Relaxed structures from a DFT study of MgCp2 adsorbed on TiN(111), with a full layer of NH in the places of the next N

They can include metastable forms and reference structures, such as a clean host or a free molecule. Learned potentials proposed many of the starting structures, and made any amorphous part.

A slab (C10H22MgN48O12Ti48), relaxed in r2SCAN+rVV10 with the first 48 atoms held:
141
Lattice="10.3475 0 0 -5.1737 8.9612 0 0 0 31" pbc="T T F"
O 1.725 0 5
O 6.898 0 5
O -0.862 1.494 5
O 4.311 1.494 5
O 1.725 2.987 5
O 6.898 2.987 5
O -0.862 4.481 5
O 4.311 4.481 5
O -3.449 5.974 5
O 1.725 5.974 5
O -0.862 7.468 5
O 4.311 7.468 5
Ti 3.449 0 5.95
Ti 8.623 0 5.95
Ti 0.862 1.494 5.95
Ti 6.036 1.494 5.95
Ti -1.725 2.987 5.95
Ti 3.449 2.987 5.95
Ti 0.862 4.481 5.95
Ti 6.036 4.481 5.95
Ti -1.725 5.974 5.95
Ti 3.449 5.974 5.95
Ti -4.311 7.468 5.95
Ti 0.862 7.468 5.95
N 0 0 7.17
N 5.174 0 7.17
N 2.587 1.494 7.17
N 7.761 1.494 7.17
N 0 2.987 7.17
N 5.174 2.987 7.17
N -2.587 4.481 7.17
N 2.587 4.481 7.17
N 0 5.974 7.17
N 5.174 5.974 7.17
N -2.587 7.468 7.17
N 2.587 7.468 7.17
Ti 1.725 0 8.389
Ti 6.898 0 8.389
Ti -0.862 1.494 8.389
Ti 4.311 1.494 8.389
Ti 1.725 2.987 8.389
Ti 6.898 2.987 8.389
Ti -0.862 4.481 8.389
Ti 4.311 4.481 8.389
Ti -3.449 5.974 8.389
Ti 1.725 5.974 8.389
Ti -0.862 7.468 8.389
Ti 4.311 7.468 8.389
N 3.449 0 9.611
N 8.623 0 9.61
N 0.863 1.494 9.61
N 6.036 1.494 9.611
N -1.725 2.987 9.611
N 3.449 2.988 9.611
N 0.862 4.481 9.611
N 6.036 4.481 9.612
N -1.725 5.975 9.611
N 3.449 5.974 9.611
N -4.311 7.468 9.611
N 0.862 7.468 9.61
Ti -0.001 0.003 10.834
Ti 5.175 0.003 10.836
Ti 2.587 1.497 10.835
Ti 7.762 1.493 10.833
Ti 0.002 2.987 10.834
Ti 5.173 2.986 10.835
Ti -2.585 4.483 10.837
Ti 2.585 4.481 10.834
Ti 0.002 5.976 10.834
Ti 5.175 5.977 10.838
Ti -2.587 7.466 10.838
Ti 2.586 7.47 10.833
N 1.723 0 12.049
N -0.861 1.492 12.05
N 6.898 2.986 12.049
N 4.31 4.479 12.049
N 1.722 5.975 12.049
N 6.899 0.001 12.053
N 4.312 1.497 12.053
N 1.726 2.988 12.054
N -0.862 4.483 12.051
N -3.448 5.976 12.057
N -0.862 7.467 12.051
N 4.312 7.47 12.05
Ti 3.455 0.009 13.271
Ti 0.864 1.496 13.284
Ti 6.041 1.497 13.292
Ti -1.72 2.986 13.272
Ti 3.45 2.993 13.297
Ti 0.858 4.482 13.284
Ti 6.041 4.489 13.282
Ti -1.725 5.98 13.297
Ti 3.445 5.979 13.272
Ti -4.308 7.472 13.293
Ti 0.861 7.471 13.285
Ti 3.453 8.96 13.285
N 5.167 5.973 14.345
N 0.001 0 14.361
N 5.173 0.001 14.356
N 2.586 1.492 14.356
N 7.762 1.496 14.359
N -0.003 2.987 14.355
N 5.178 2.993 14.35
N 2.588 4.485 14.359
N 7.761 4.476 14.354
N 0 5.975 14.362
N -2.584 7.476 14.356
N 2.588 7.465 14.356
H 2.572 1.424 15.369
H 7.798 1.478 15.373
H 0.001 2.968 15.37
H 5.209 3.027 15.361
H 7.804 4.369 15.361
H 2.548 4.531 15.372
H 5.077 5.948 15.354
H -0.008 5.975 15.377
H -2.563 7.542 15.368
H 2.562 7.461 15.371
H -0.039 8.944 15.37
H -5.156 8.953 15.376
H 6.888 5.908 16.357
H 3.502 2.961 16.656
H 5.88 1.744 16.961
C 6.644 5.99 17.407
H 4.663 7.022 17.372
C 4.004 2.779 17.597
C 5.262 2.138 17.758
C 5.467 6.577 17.943
H -1.934 5.079 18.415
Mg 5.471 4.327 18.536
C -2.901 5.554 18.493
C 3.517 3.113 18.886
C 5.548 2.079 19.146
H 2.577 3.601 19.101
C 5.545 6.505 19.358
H 6.428 1.641 19.594
C 6.768 5.874 19.697
C 4.47 2.68 19.842
H 4.807 6.874 20.055
H -3.221 5.678 20.697
H 4.385 2.783 20.914

A slab (C10H22MgN48O12Ti48), relaxed in r2SCAN+rVV10 with the first 48 atoms held:
141
Lattice="10.3475 0 0 -5.1737 8.9612 0 0 0 31" pbc="T T F"
O 1.725 0 5
O 6.898 0 5
O -0.862 1.494 5
O 4.311 1.494 5
O 1.725 2.987 5
O 6.898 2.987 5
O -0.862 4.481 5
O 4.311 4.481 5
O -3.449 5.974 5
O 1.725 5.974 5
O -0.862 7.468 5
O 4.311 7.468 5
Ti 3.449 0 5.95
Ti 8.623 0 5.95
Ti 0.862 1.494 5.95
Ti 6.036 1.494 5.95
Ti -1.725 2.987 5.95
Ti 3.449 2.987 5.95
Ti 0.862 4.481 5.95
Ti 6.036 4.481 5.95
Ti -1.725 5.974 5.95
Ti 3.449 5.974 5.95
Ti -4.311 7.468 5.95
Ti 0.862 7.468 5.95
N 0 0 7.17
N 5.174 0 7.17
N 2.587 1.494 7.17
N 7.761 1.494 7.17
N 0 2.987 7.17
N 5.174 2.987 7.17
N -2.587 4.481 7.17
N 2.587 4.481 7.17
N 0 5.974 7.17
N 5.174 5.974 7.17
N -2.587 7.468 7.17
N 2.587 7.468 7.17
Ti 1.725 0 8.389
Ti 6.898 0 8.389
Ti -0.862 1.494 8.389
Ti 4.311 1.494 8.389
Ti 1.725 2.987 8.389
Ti 6.898 2.987 8.389
Ti -0.862 4.481 8.389
Ti 4.311 4.481 8.389
Ti -3.449 5.974 8.389
Ti 1.725 5.974 8.389
Ti -0.862 7.468 8.389
Ti 4.311 7.468 8.389
N 3.449 0 9.611
N 8.622 0 9.61
N 0.862 1.493 9.611
N 6.035 1.494 9.61
N -1.725 2.987 9.611
N 3.449 2.987 9.611
N 0.862 4.48 9.611
N 6.036 4.481 9.611
N -1.725 5.974 9.611
N 3.449 5.975 9.611
N -4.311 7.468 9.611
N 0.862 7.468 9.61
Ti 5.175 0.001 10.834
Ti 2.589 1.493 10.837
Ti 7.76 1.494 10.834
Ti -0.002 2.99 10.836
Ti 5.175 2.99 10.835
Ti -2.587 4.48 10.836
Ti 2.588 4.483 10.834
Ti 0.002 5.974 10.835
Ti 5.174 5.974 10.835
Ti -2.589 7.471 10.836
Ti 2.584 7.467 10.834
Ti -5.174 8.96 10.835
N 6.896 0 12.049
N 9.483 1.495 12.049
N 1.724 2.99 12.049
N -0.862 7.47 12.049
N 4.312 1.493 12.052
N 6.899 2.987 12.054
N -0.861 4.479 12.054
N 4.313 4.483 12.051
N 1.724 5.973 12.054
N 6.896 5.975 12.051
N 4.313 7.466 12.05
N -3.449 8.959 12.056
Ti 3.45 0.003 13.293
Ti 8.62 0.003 13.27
Ti 0.866 1.492 13.276
Ti 6.032 1.497 13.284
Ti -1.725 2.988 13.295
Ti 3.453 2.994 13.276
Ti 0.865 4.485 13.295
Ti 6.039 4.486 13.286
Ti -1.72 5.972 13.271
Ti 3.452 5.982 13.285
Ti -4.307 7.471 13.298
Ti 0.863 7.472 13.284
N 2.587 1.5 14.346
N 0.004 2.981 14.348
N 5.173 -0.001 14.362
N 10.343 0.002 14.352
N 7.762 1.491 14.359
N 5.171 2.988 14.357
N -2.586 4.482 14.357
N 2.587 4.479 14.36
N -0.002 5.977 14.356
N 5.174 5.975 14.362
N -2.582 7.463 14.357
N 2.588 7.472 14.354
H 10.233 0.004 15.36
H 7.718 1.436 15.371
H 2.593 1.559 15.357
H 0.032 2.917 15.358
H 5.183 2.99 15.372
H -2.583 4.51 15.372
H 2.629 4.47 15.374
H -0.052 6.01 15.369
H 5.178 5.963 15.377
H -2.531 7.395 15.368
H 2.57 7.463 15.369
H -0.016 8.934 15.376
H -3.524 8.953 16.399
H 0.689 4.442 16.726
H -1.492 2.877 16.857
C 1.844 0.195 17.443
H 3.662 1.491 17.358
C 0.243 4.052 17.631
C -0.907 3.22 17.7
C 2.907 0.99 17.949
Mg 0.902 2.015 18.546
H 5.418 8.011 18.495
C -4.067 8.66 18.548
C 0.686 4.294 18.957
C -1.17 2.95 19.067
H 1.534 4.9 19.241
C 2.825 0.982 19.365
H 8.361 2.355 19.45
C 1.713 0.185 19.735
C -0.188 3.615 19.843
H 3.498 1.487 20.042
H -3.784 8.938 20.745
H -0.12 3.611 20.921

A slab (C10H22MgN48O12Ti48), relaxed in r2SCAN+rVV10 with the first 48 atoms held:
141
Lattice="10.3475 0 0 -5.1737 8.9612 0 0 0 31" pbc="T T F"
O 1.725 0 5
O 6.898 0 5
O -0.862 1.494 5
O 4.311 1.494 5
O 1.725 2.987 5
O 6.898 2.987 5
O -0.862 4.481 5
O 4.311 4.481 5
O -3.449 5.974 5
O 1.725 5.974 5
O -0.862 7.468 5
O 4.311 7.468 5
Ti 3.449 0 5.95
Ti 8.623 0 5.95
Ti 0.862 1.494 5.95
Ti 6.036 1.494 5.95
Ti -1.725 2.987 5.95
Ti 3.449 2.987 5.95
Ti 0.862 4.481 5.95
Ti 6.036 4.481 5.95
Ti -1.725 5.974 5.95
Ti 3.449 5.974 5.95
Ti -4.311 7.468 5.95
Ti 0.862 7.468 5.95
N 0 0 7.17
N 5.174 0 7.17
N 2.587 1.494 7.17
N 7.761 1.494 7.17
N 0 2.987 7.17
N 5.174 2.987 7.17
N -2.587 4.481 7.17
N 2.587 4.481 7.17
N 0 5.974 7.17
N 5.174 5.974 7.17
N -2.587 7.468 7.17
N 2.587 7.468 7.17
Ti 1.725 0 8.389
Ti 6.898 0 8.389
Ti -0.862 1.494 8.389
Ti 4.311 1.494 8.389
Ti 1.725 2.987 8.389
Ti 6.898 2.987 8.389
Ti -0.862 4.481 8.389
Ti 4.311 4.481 8.389
Ti -3.449 5.974 8.389
Ti 1.725 5.974 8.389
Ti -0.862 7.468 8.389
Ti 4.311 7.468 8.389
N 3.448 0.001 9.61
N 8.623 0 9.611
N 0.862 1.494 9.611
N 6.036 1.494 9.61
N -1.724 2.987 9.611
N 3.449 2.988 9.611
N 0.863 4.481 9.611
N 6.036 4.481 9.611
N -1.725 5.974 9.61
N 3.449 5.974 9.61
N -4.312 7.468 9.61
N 0.862 7.468 9.61
Ti 0.002 0 10.837
Ti 5.173 0.001 10.833
Ti 2.588 1.496 10.834
Ti 7.759 1.497 10.835
Ti 0 2.99 10.835
Ti 5.174 2.987 10.835
Ti -2.585 4.481 10.835
Ti 2.588 4.481 10.835
Ti -0.002 5.975 10.835
Ti 5.171 5.977 10.835
Ti -2.586 7.47 10.834
Ti 2.587 7.466 10.834
N 6.896 0.001 12.047
N -0.863 1.497 12.049
N 1.726 2.989 12.05
N -3.45 5.976 12.048
N 1.725 0 12.052
N 4.312 1.494 12.053
N 6.9 2.986 12.053
N -0.863 4.48 12.055
N 4.309 4.482 12.051
N 1.726 5.974 12.051
N -0.864 7.469 12.05
N 4.312 7.465 12.055
Ti 3.446 0.003 13.285
Ti 8.625 0 13.274
Ti 0.866 1.5 13.275
Ti 6.035 1.496 13.29
Ti -1.721 2.991 13.298
Ti 3.451 2.994 13.285
Ti 0.865 4.489 13.283
Ti 6.039 4.479 13.271
Ti -1.723 5.977 13.282
Ti 3.454 5.98 13.296
Ti -4.31 7.47 13.292
Ti 0.859 7.473 13.275
N 0 0.005 14.342
N 7.762 1.488 14.349
N 2.583 1.495 14.356
N 0.002 2.986 14.36
N 5.173 2.989 14.356
N -2.589 4.485 14.355
N 2.587 4.481 14.361
N 0.001 5.978 14.354
N 5.179 5.97 14.357
N -2.588 7.466 14.36
N 2.584 7.471 14.354
N 0.001 8.96 14.359
H -0.012 0.054 15.353
H 7.77 1.415 15.358
H 2.598 1.507 15.371
H 0.068 2.975 15.372
H 5.181 3.012 15.37
H 2.592 4.473 15.376
H 7.699 4.527 15.367
H 5.227 5.913 15.369
H -0.018 5.968 15.369
H -2.602 7.436 15.374
H 2.488 7.476 15.364
H -0.032 8.924 15.372
H 4.247 7.474 16.513
H 8.541 2.99 16.554
H 6.377 1.471 17.042
H 1.199 0.028 17.145
C 8.187 2.687 17.53
C 4.545 7.758 17.513
C 7.046 1.88 17.787
C -4.679 8.561 17.846
Mg 8.926 0.729 18.548
C 3.908 7.378 18.722
C -1.585 3.037 18.779
H 3.03 6.754 18.806
H -0.71 3.656 18.922
C 6.92 1.735 19.192
C -4.623 8.672 19.259
H 6.146 1.184 19.707
H 1.3 0.246 19.824
C 7.979 2.451 19.804
C 4.638 7.941 19.8
H 4.41 7.827 20.849
H 8.152 2.542 20.867

A slab (C10H22MgN48O12Ti48), relaxed in r2SCAN+rVV10 with the first 48 atoms held:
141
Lattice="10.3475 0 0 -5.1737 8.9612 0 0 0 31" pbc="T T F"
O 1.725 0 5
O 6.898 0 5
O -0.862 1.494 5
O 4.311 1.494 5
O 1.725 2.987 5
O 6.898 2.987 5
O -0.862 4.481 5
O 4.311 4.481 5
O -3.449 5.974 5
O 1.725 5.974 5
O -0.862 7.468 5
O 4.311 7.468 5
Ti 3.449 0 5.95
Ti 8.623 0 5.95
Ti 0.862 1.494 5.95
Ti 6.036 1.494 5.95
Ti -1.725 2.987 5.95
Ti 3.449 2.987 5.95
Ti 0.862 4.481 5.95
Ti 6.036 4.481 5.95
Ti -1.725 5.974 5.95
Ti 3.449 5.974 5.95
Ti -4.311 7.468 5.95
Ti 0.862 7.468 5.95
N 0 0 7.17
N 5.174 0 7.17
N 2.587 1.494 7.17
N 7.761 1.494 7.17
N 0 2.987 7.17
N 5.174 2.987 7.17
N -2.587 4.481 7.17
N 2.587 4.481 7.17
N 0 5.974 7.17
N 5.174 5.974 7.17
N -2.587 7.468 7.17
N 2.587 7.468 7.17
Ti 1.725 0 8.389
Ti 6.898 0 8.389
Ti -0.862 1.494 8.389
Ti 4.311 1.494 8.389
Ti 1.725 2.987 8.389
Ti 6.898 2.987 8.389
Ti -0.862 4.481 8.389
Ti 4.311 4.481 8.389
Ti -3.449 5.974 8.389
Ti 1.725 5.974 8.389
Ti -0.862 7.468 8.389
Ti 4.311 7.468 8.389
N 3.449 0 9.611
N 8.623 0.001 9.61
N 0.862 1.494 9.611
N 6.035 1.494 9.61
N -1.725 2.988 9.61
N 3.449 2.988 9.611
N 0.863 4.481 9.611
N 6.036 4.481 9.611
N -1.724 5.975 9.611
N 3.449 5.975 9.611
N -4.311 7.469 9.611
N 0.862 7.468 9.61
Ti 5.176 0.002 10.834
Ti 2.588 1.497 10.839
Ti 7.76 1.495 10.832
Ti 0 2.991 10.836
Ti 5.176 2.988 10.836
Ti -2.587 4.482 10.834
Ti 2.585 4.481 10.837
Ti 0 5.977 10.834
Ti 5.176 5.978 10.835
Ti -2.587 7.467 10.835
Ti 2.587 7.471 10.834
Ti 5.172 8.96 10.835
N 9.483 1.494 12.047
N 4.311 4.481 12.05
N -0.86 7.467 12.049
N 6.898 0.002 12.052
N 4.313 1.497 12.053
N 1.725 2.991 12.057
N 6.897 2.988 12.05
N -0.861 4.482 12.051
N -3.45 5.977 12.054
N 1.723 5.975 12.052
N 4.314 7.471 12.053
N -3.451 8.959 12.051
Ti 3.454 0.002 13.274
Ti 8.62 0.006 13.285
Ti 0.864 1.501 13.278
Ti 6.032 1.498 13.287
Ti 3.451 2.993 13.295
Ti 8.617 2.991 13.275
Ti 0.867 4.482 13.297
Ti 6.037 4.488 13.283
Ti -1.721 5.973 13.28
Ti 3.454 5.985 13.273
Ti -4.307 7.475 13.302
Ti 0.865 7.468 13.286
N 2.587 1.49 14.343
N -0.002 0.008 14.353
N 5.171 -0.001 14.357
N 7.762 1.497 14.358
N -0.005 2.985 14.355
N 5.173 2.991 14.361
N -2.586 4.479 14.354
N 2.592 4.488 14.356
N -0.001 5.976 14.361
N 5.172 5.975 14.359
N -2.582 7.471 14.359
N 2.587 7.47 14.356
H -0.031 0.068 15.364
H 2.573 1.415 15.353
H 7.737 1.502 15.373
H -0.11 2.962 15.364
H 5.17 3.021 15.375
H 2.651 4.541 15.367
H 7.745 4.476 15.369
H 5.135 5.94 15.372
H 0.002 5.965 15.376
H 2.596 7.44 15.37
H -2.493 7.451 15.369
H 0.006 8.932 15.372
H 1.658 3.043 16.44
H -4.221 7.611 16.552
H 3.922 1.742 17.075
H 9.116 0.008 17.325
C 2.008 2.837 17.443
C -4.476 7.871 17.57
C 3.204 2.145 17.778
C 4.716 8.588 17.978
Mg 1.407 0.895 18.569
C 1.374 3.22 18.653
H 0.448 3.772 18.736
C -3.737 7.537 18.733
H -2.811 6.98 18.757
C 3.304 2.103 19.192
C 4.742 8.694 19.393
C 2.175 2.768 19.732
H 4.108 1.656 19.759
C -4.436 8.043 19.859
H 9.169 0.214 20.007
H 1.967 2.912 20.782
H -4.133 7.942 20.891

A slab (C10H22MgN48O12Ti48), relaxed in rev-vdW-DF2 with the first 48 atoms held:
141
Lattice="10.362 0 0 -5.181 8.9737 0 0 0 31.0434" pbc="T T F"
O 1.727 0 5.007
O 6.908 0 5.007
O -0.863 1.496 5.007
O 4.317 1.496 5.007
O 1.727 2.991 5.007
O 6.908 2.991 5.007
O -0.863 4.487 5.007
O 4.317 4.487 5.007
O -3.454 5.982 5.007
O 1.727 5.982 5.007
O -0.863 7.479 5.007
O 4.317 7.479 5.007
Ti 3.454 0 5.958
Ti 8.635 0 5.958
Ti 0.863 1.496 5.958
Ti 6.045 1.496 5.958
Ti -1.727 2.991 5.958
Ti 3.454 2.991 5.958
Ti 0.863 4.487 5.958
Ti 6.045 4.487 5.958
Ti -1.727 5.982 5.958
Ti 3.454 5.982 5.958
Ti -4.317 7.479 5.958
Ti 0.863 7.479 5.958
N 0 0 7.18
N 5.181 0 7.18
N 2.591 1.496 7.18
N 7.772 1.496 7.18
N 0 2.991 7.18
N 5.181 2.991 7.18
N -2.591 4.487 7.18
N 2.591 4.487 7.18
N 0 5.982 7.18
N 5.181 5.982 7.18
N -2.591 7.479 7.18
N 2.591 7.479 7.18
Ti 1.727 0 8.401
Ti 6.908 0 8.401
Ti -0.863 1.496 8.401
Ti 4.317 1.496 8.401
Ti 1.727 2.991 8.401
Ti 6.908 2.991 8.401
Ti -0.863 4.487 8.401
Ti 4.317 4.487 8.401
Ti -3.454 5.982 8.401
Ti 1.727 5.982 8.401
Ti -0.863 7.479 8.401
Ti 4.317 7.479 8.401
N 3.454 0.001 9.624
N 8.635 0 9.623
N 0.864 1.496 9.623
N 6.045 1.496 9.624
N -1.727 2.992 9.624
N 3.454 2.992 9.624
N 0.863 4.487 9.623
N 6.045 4.487 9.625
N -1.727 5.983 9.624
N 3.454 5.983 9.624
N -4.317 7.479 9.624
N 0.863 7.479 9.623
Ti 0 0.002 10.85
Ti 7.773 1.495 10.849
Ti 0.002 2.992 10.849
Ti 2.589 4.488 10.849
Ti 0.002 5.984 10.85
Ti 2.59 7.48 10.849
Ti 5.182 0.002 10.851
Ti 2.591 1.498 10.851
Ti 5.181 2.991 10.852
Ti -2.588 4.489 10.852
Ti 5.182 5.986 10.852
Ti -2.591 7.477 10.853
N 1.726 0 12.066
N 6.908 0.001 12.07
N -0.862 1.494 12.066
N 4.319 1.498 12.07
N 1.728 2.992 12.07
N 6.907 2.99 12.066
N -0.862 4.489 12.066
N 4.316 4.486 12.066
N -3.453 5.984 12.072
N 1.725 5.983 12.066
N -0.863 7.477 12.066
N 4.318 7.48 12.066
Ti 3.458 0.008 13.289
Ti 0.865 1.497 13.299
Ti 6.049 1.498 13.31
Ti -1.723 2.99 13.288
Ti 3.454 2.996 13.309
Ti 0.86 4.488 13.299
Ti 6.049 4.496 13.298
Ti -1.726 5.988 13.308
Ti 3.45 5.985 13.288
Ti -4.313 7.482 13.308
Ti 0.864 7.48 13.299
Ti 3.457 8.971 13.299
N 0.001 0 14.387
N 5.18 0 14.382
N 2.59 1.495 14.382
N 7.773 1.498 14.385
N -0.004 2.991 14.382
N 5.184 2.998 14.375
N -2.589 4.483 14.376
N 2.592 4.49 14.384
N -0.001 5.983 14.387
N 5.176 5.982 14.376
N -2.587 7.484 14.383
N 2.592 7.475 14.382
H 2.581 1.441 15.405
H 7.818 1.485 15.407
H 0 2.974 15.406
H 5.206 3.038 15.396
H 7.813 4.401 15.394
H 2.557 4.522 15.407
H -0.009 5.986 15.411
H 5.081 5.976 15.395
H -2.56 7.529 15.406
H 2.576 7.469 15.406
H -0.044 8.937 15.404
H -5.174 8.968 15.412
H 6.828 5.862 16.484
H 5.915 1.551 16.839
H 3.578 2.913 16.857
C 6.809 5.784 17.57
C 5.383 1.896 17.725
C 4.15 2.614 17.734
H -1.66 4.668 18.022
H 4.925 6.872 18.118
C -2.565 5.156 18.381
C 5.808 6.317 18.431
Mg 5.789 3.992 18.681
C 5.778 1.686 19.076
C 3.789 2.846 19.091
H 6.672 1.16 19.405
H 2.892 3.358 19.434
C -2.954 5.304 19.742
C 6.179 6.021 19.774
C 4.793 2.272 19.919
H -2.403 4.947 20.609
H 5.627 6.304 20.667
H 4.801 2.271 21.007

A slab (C10H22MgN48O12Ti48), relaxed in vdW-DF2 with the first 48 atoms held:
141
Lattice="10.6041 0 0 -5.3021 9.1834 0 0 0 31.7688" pbc="T T F"
O 1.768 0 5.124
O 7.069 0 5.124
O -0.883 1.531 5.124
O 4.418 1.531 5.124
O 1.768 3.061 5.124
O 7.069 3.061 5.124
O -0.883 4.592 5.124
O 4.418 4.592 5.124
O -3.535 6.122 5.124
O 1.768 6.122 5.124
O -0.883 7.653 5.124
O 4.418 7.653 5.124
Ti 3.534 0 6.098
Ti 8.837 0 6.098
Ti 0.883 1.531 6.098
Ti 6.186 1.531 6.098
Ti -1.768 3.061 6.098
Ti 3.534 3.061 6.098
Ti 0.883 4.592 6.098
Ti 6.186 4.592 6.098
Ti -1.768 6.122 6.098
Ti 3.534 6.122 6.098
Ti -4.418 7.653 6.098
Ti 0.883 7.653 6.098
N 0 0 7.348
N 5.302 0 7.348
N 2.651 1.531 7.348
N 7.953 1.531 7.348
N 0 3.061 7.348
N 5.302 3.061 7.348
N -2.651 4.592 7.348
N 2.651 4.592 7.348
N 0 6.122 7.348
N 5.302 6.122 7.348
N -2.651 7.653 7.348
N 2.651 7.653 7.348
Ti 1.768 0 8.597
Ti 7.069 0 8.597
Ti -0.883 1.531 8.597
Ti 4.418 1.531 8.597
Ti 1.768 3.061 8.597
Ti 7.069 3.061 8.597
Ti -0.883 4.592 8.597
Ti 4.418 4.592 8.597
Ti -3.535 6.122 8.597
Ti 1.768 6.122 8.597
Ti -0.883 7.653 8.597
Ti 4.418 7.653 8.597
N 3.535 0.001 9.848
N 8.837 0 9.848
N 0.884 1.531 9.847
N 6.186 1.531 9.847
N -1.767 3.061 9.847
N 3.535 3.062 9.847
N 0.883 4.592 9.848
N 6.186 4.592 9.848
N -1.767 6.123 9.847
N 3.534 6.123 9.847
N -4.418 7.654 9.847
N 0.883 7.653 9.847
Ti -0.001 0.003 11.104
Ti 5.303 0.002 11.103
Ti 2.651 1.533 11.103
Ti 7.954 1.532 11.103
Ti 0.001 3.062 11.103
Ti 5.301 3.06 11.102
Ti -2.647 4.594 11.103
Ti 2.65 4.592 11.102
Ti 0.001 6.125 11.103
Ti 5.302 6.126 11.103
Ti -2.65 7.652 11.104
Ti 2.65 7.655 11.102
N 1.766 0 12.345
N 7.069 0.001 12.347
N -0.883 1.53 12.347
N 4.419 1.532 12.346
N 1.768 3.061 12.348
N 7.071 3.06 12.343
N -0.883 4.593 12.347
N 4.416 4.59 12.342
N -3.533 6.124 12.347
N 1.766 6.123 12.345
N -0.883 7.652 12.346
N 4.418 7.655 12.346
Ti 3.539 0.007 13.606
Ti 8.841 -0.001 13.618
Ti 0.886 1.534 13.616
Ti 6.19 1.532 13.618
Ti -1.765 3.06 13.611
Ti 3.535 3.066 13.621
Ti 0.881 4.594 13.613
Ti 6.19 4.596 13.603
Ti -1.768 6.127 13.624
Ti 3.533 6.126 13.608
Ti -4.415 7.657 13.619
Ti 0.882 7.656 13.616
N 5.302 0.002 14.696
N 2.651 1.53 14.696
N 7.953 1.532 14.699
N -0.001 3.061 14.696
N 5.305 3.065 14.686
N 2.652 4.595 14.697
N 7.951 4.59 14.694
N -0.001 6.123 14.699
N 5.3 6.119 14.68
N -2.651 7.657 14.695
N 2.651 7.65 14.697
N -5.3 9.182 14.7
H 2.644 1.489 15.714
H 7.967 1.519 15.718
H -0.002 3.051 15.715
H 5.325 3.079 15.702
H 2.626 4.621 15.715
H 7.961 4.551 15.713
H -0.002 6.122 15.719
H 5.275 6.087 15.695
H 2.629 7.649 15.716
H -2.642 7.703 15.714
H -5.287 9.182 15.72
H -0.018 9.179 15.716
H -3.536 6.174 17.119
H 3.528 3.079 17.158
H 4.595 7.199 17.487
H 6.001 2.081 17.592
C 4.002 2.953 18.12
C 6.585 6.34 18.07
C 5.312 2.426 18.349
C 5.274 6.88 18.265
Mg 5.285 4.668 19.12
C 3.418 3.248 19.389
C -3.452 6.091 19.357
H -2.463 5.703 19.548
H 2.425 3.639 19.553
C 5.036 6.962 19.67
C 5.534 2.398 19.759
H 4.142 7.345 20.139
H 6.423 2.038 20.253
C 6.196 6.476 20.345
C 4.364 2.905 20.402
H 6.333 6.426 21.414
H 4.215 2.994 21.467
